Relaxed surfaces of SiS2 (Ibam)

Miller indices refer to the conventional cell with roughly a = 9.5 Å, b = 5.6 Å, c = 5.6 Å. A slab's termination, or an adsorbate's site, needn't be the most stable one. Unless it was free, the lattice is the bulk crystal's, which may come from another functional.

A (110) slab (12 S and 6 Si atoms), relaxed in r2SCAN+rVV10:
18
Lattice="5.5243 0 0 2.7621 5.5167 0 0 0 26.4545" pbc="T T F"
S 2.762 3.012 6.807
S 5.524 1.123 8.024
Si 1.383 2.702 8.399
Si 4.141 2.702 8.399
S 5.524 4.291 8.743
S 2.762 2.385 9.996
S 5.524 0.446 11.654
S 5.524 3.999 12.766
Si 1.381 0.041 13.227
Si 4.143 0.041 13.227
S 2.762 1.6 13.689
S 2.762 5.153 14.8
S 5.524 3.214 16.458
S 2.762 1.309 17.711
Si 4.146 2.897 18.056
Si 6.903 2.897 18.056
S 2.762 4.476 18.43
S 5.524 2.587 19.648

A (210) slab (24 S and 12 Si atoms), relaxed in r2SCAN+rVV10:
36
Lattice="5.5243 0 0 0 14.6194 0 0 0 25.9947" pbc="T T F"
S 2.762 4.063 6.965
S 0 5.791 8.452
Si 1.382 4.173 8.583
Si 4.142 4.173 8.583
S 0 2.551 8.676
S 0 13.345 8.679
S 2.762 0.531 10.152
S 2.762 4.285 10.205
S 2.762 8.101 10.33
Si 1.378 13.531 10.291
Si 4.146 13.531 10.291
S 2.762 11.912 10.406
S 0 9.943 11.721
Si 1.383 8.334 11.938
Si 4.141 8.334 11.938
S 0 13.716 11.907
S 0 6.724 12.153
S 0 2.982 12.45
S 2.762 8.585 13.545
S 2.762 4.843 13.842
Si 1.379 3.233 14.057
Si 4.146 3.233 14.057
S 2.762 12.47 14.088
S 2.762 1.624 14.274
S 0 14.274 15.588
S 0 3.466 15.665
Si 1.384 12.655 15.704
Si 4.14 12.655 15.704
S 0 7.282 15.789
S 0 11.036 15.842
S 2.762 9.016 17.319
S 2.762 12.841 17.316
Si 1.38 7.394 17.412
Si 4.144 7.394 17.412
S 2.762 5.776 17.543
S 0 7.504 19.03

A (010) slab (20 S and 10 Si atoms), relaxed in r2SCAN+rVV10:
30
Lattice="5.5243 0 0 0 9.5433 0 0 0 27.1312" pbc="T T F"
S 2.762 1.13 6.783
S 0 8.413 6.783
Si 1.381 0 7.946
Si 4.143 0 7.946
S 0 1.15 9.097
S 2.762 8.393 9.097
S 2.762 3.649 9.631
S 0 5.894 9.631
Si 1.381 4.772 10.804
Si 4.143 4.772 10.804
S 0 3.637 11.97
S 2.762 5.906 11.97
S 2.762 1.125 12.392
S 0 8.419 12.392
Si 1.381 0 13.566
Si 4.143 0 13.566
S 0 1.125 14.739
S 2.762 8.419 14.739
S 2.762 3.637 15.162
S 0 5.906 15.162
Si 1.381 4.772 16.327
Si 4.143 4.772 16.327
S 0 3.649 17.5
S 2.762 5.894 17.5
S 2.762 1.15 18.034
S 0 8.393 18.034
Si 1.381 0 19.186
Si 4.143 0 19.186
S 0 1.13 20.348
S 2.762 8.413 20.348

A (100) slab (12 S and 6 Si atoms), relaxed in r2SCAN+rVV10:
18
Lattice="5.5243 0 0 0 5.5374 0 0 0 25.5242" pbc="T T F"
S 0 1.144 6.805
S 2.762 4.393 6.805
Si 1.381 0 7.956
Si 4.143 0 7.956
S 2.762 1.16 9.096
S 0 4.378 9.096
S 0 1.601 11.631
S 2.762 3.936 11.631
Si 1.381 2.769 12.762
Si 4.143 2.769 12.762
S 2.762 1.601 13.893
S 0 3.936 13.893
S 0 1.16 16.429
S 2.762 4.378 16.429
Si 1.381 0 17.569
Si 4.143 0 17.569
S 2.762 1.144 18.719
S 0 4.393 18.719

A (310) slab (20 S and 10 Si atoms), relaxed in r2SCAN+rVV10:
30
Lattice="5.5243 0 0 2.7621 9.5791 0 0 0 27.8776" pbc="T T F"
S 2.762 4.57 6.928
S 5.524 6.486 8.17
Si 4.143 4.899 8.514
Si 6.906 4.899 8.514
S 5.524 3.301 8.813
S 2.762 9.036 9.57
S 2.762 5.24 10.105
S 2.762 1.529 10.537
Si 1.379 0.005 11.099
Si 4.145 0.005 11.099
S 5.524 8.06 11.658
S 5.524 4.45 12.359
S 5.524 0.562 12.627
S 2.762 6.426 13.646
Si 4.142 4.825 13.939
Si 6.906 4.825 13.939
S 2.762 3.224 14.232
S 5.524 9.089 15.251
S 5.524 5.201 15.518
S 5.524 1.59 16.22
Si 1.383 0.066 16.778
Si 4.141 0.066 16.778
S 2.762 8.122 17.341
S 2.762 4.41 17.773
S 2.762 0.614 18.308
S 5.524 6.35 19.065
Si 1.381 4.751 19.364
Si 4.143 4.751 19.364
S 5.524 3.165 19.707
S 2.762 5.08 20.95
